Relaxed structures from a DFT study of a free-standing (110) film of 8 cation layers cut from cubic (fluorite, Fm-3m) CeO2; with 2 H2O taken up on each face per 42 Å² cell

They can include metastable forms, forms that only their symmetry keeps from distorting, and reference structures, such as a clean host or a free molecule. Many lattices were held, and may come from another functional. Learned potentials proposed many of the starting structures, and made any amorphous part.

A film (16 Ce, 8 H and 36 O atoms), relaxed in r2SCAN+rVV10:
60
Lattice="5.4268 0 0 0 7.6747 0 0 0 33.5" pbc="T T F"
H 5.184 3.355 6.979
H 0.656 0.014 7.188
H 0.265 2.054 7.739
O 0.281 3.081 7.735
O 0.188 0.499 7.873
H 3.246 1.918 9.185
O 3.933 1.934 9.863
O 1.371 5.754 10.036
Ce 0.074 3.917 10.132
O 4.213 5.732 10.07
Ce 0.069 7.615 10.075
O 1.184 1.964 10.24
O 4.114 0.066 11.911
O 4.121 3.781 11.924
Ce 2.759 5.77 11.878
Ce 2.675 1.927 11.962
O 1.402 3.908 11.995
O 1.406 7.637 11.97
O 4.072 5.763 13.828
Ce 0.001 0.002 13.876
O 1.334 1.925 13.859
O 4.047 1.928 13.891
Ce 0.002 3.855 13.892
O 1.351 5.775 13.904
O 1.357 0.023 15.801
Ce 2.714 1.928 15.792
O 1.355 3.835 15.789
O 4.069 3.861 15.794
Ce 2.706 5.766 15.775
O 4.072 7.669 15.779
Ce 0.001 0.01 17.709
O 1.359 1.944 17.721
O 4.071 1.915 17.699
Ce 5.42 3.847 17.725
O 1.356 5.752 17.705
O 4.069 5.777 17.711
O 1.334 0.01 19.608
O 4.048 0.014 19.641
Ce 2.715 1.936 19.625
O 4.065 3.839 19.596
Ce 2.716 5.759 19.608
O 1.36 3.85 19.672
Ce 5.389 0.012 21.539
O 4.12 1.977 21.53
O 4.117 5.706 21.506
O 1.401 1.873 21.589
Ce 0.047 3.843 21.622
O 1.409 5.833 21.576
O 3.899 7.65 23.26
Ce 2.785 1.999 23.425
O 1.501 3.882 23.43
Ce 2.789 5.697 23.368
O 4.086 3.861 23.464
O 1.221 0.004 23.638
H 0.533 0.021 24.315
O 2.911 1.445 25.626
O 2.998 6.535 25.767
H 2.985 7.562 25.762
H 3.369 1.936 26.313
H 2.47 6.263 26.521

A film (16 Ce, 8 H and 36 O atoms), relaxed in r2SCAN+rVV10:
60
Lattice="5.4268 0 0 0 7.6747 0 0 0 33.2" pbc="T T F"
H 5.293 3.018 6.994
H 5.302 6.868 6.987
O 5.331 3.766 7.601
O 5.339 7.611 7.599
H 2.023 1.914 8.819
H 2.025 5.75 8.82
O 1.39 1.917 9.548
O 1.39 5.752 9.547
Ce 5.28 0.008 9.716
Ce 5.28 3.845 9.717
O 4.104 1.929 9.844
O 4.104 5.768 9.842
O 1.262 0.001 11.58
Ce 2.696 1.925 11.642
O 1.262 3.838 11.584
Ce 2.696 5.762 11.641
O 3.967 0.009 11.697
O 3.967 3.847 11.694
O 1.354 1.92 13.544
O 1.354 5.764 13.544
Ce 5.404 0.006 13.554
O 4.069 1.929 13.569
Ce 5.405 3.843 13.557
O 4.069 5.759 13.569
O 1.338 0.006 15.479
O 4.051 0.007 15.471
Ce 2.7 1.927 15.476
O 1.336 3.843 15.466
O 4.049 3.843 15.488
Ce 2.7 5.76 15.473
Ce 5.416 0.009 17.393
O 1.348 1.941 17.398
O 4.06 1.911 17.393
Ce 5.408 3.841 17.407
O 1.348 5.748 17.397
O 4.06 5.775 17.392
O 1.322 0.011 19.294
O 4.035 0.008 19.329
Ce 2.704 1.933 19.311
O 4.053 3.839 19.281
Ce 2.704 5.755 19.297
O 1.347 3.843 19.359
Ce 5.377 0.01 21.226
O 4.107 1.976 21.216
O 4.105 5.702 21.195
O 1.388 1.869 21.278
Ce 0.035 3.84 21.309
O 1.397 5.831 21.261
O 3.886 7.648 22.946
Ce 2.771 1.998 23.114
O 1.487 3.881 23.116
Ce 2.778 5.695 23.056
O 4.072 3.858 23.155
O 1.21 7.674 23.328
H 0.522 0.016 24.005
O 2.894 1.442 25.316
O 2.994 6.533 25.456
H 2.976 7.559 25.451
H 3.356 1.932 26.002
H 2.471 6.258 26.213
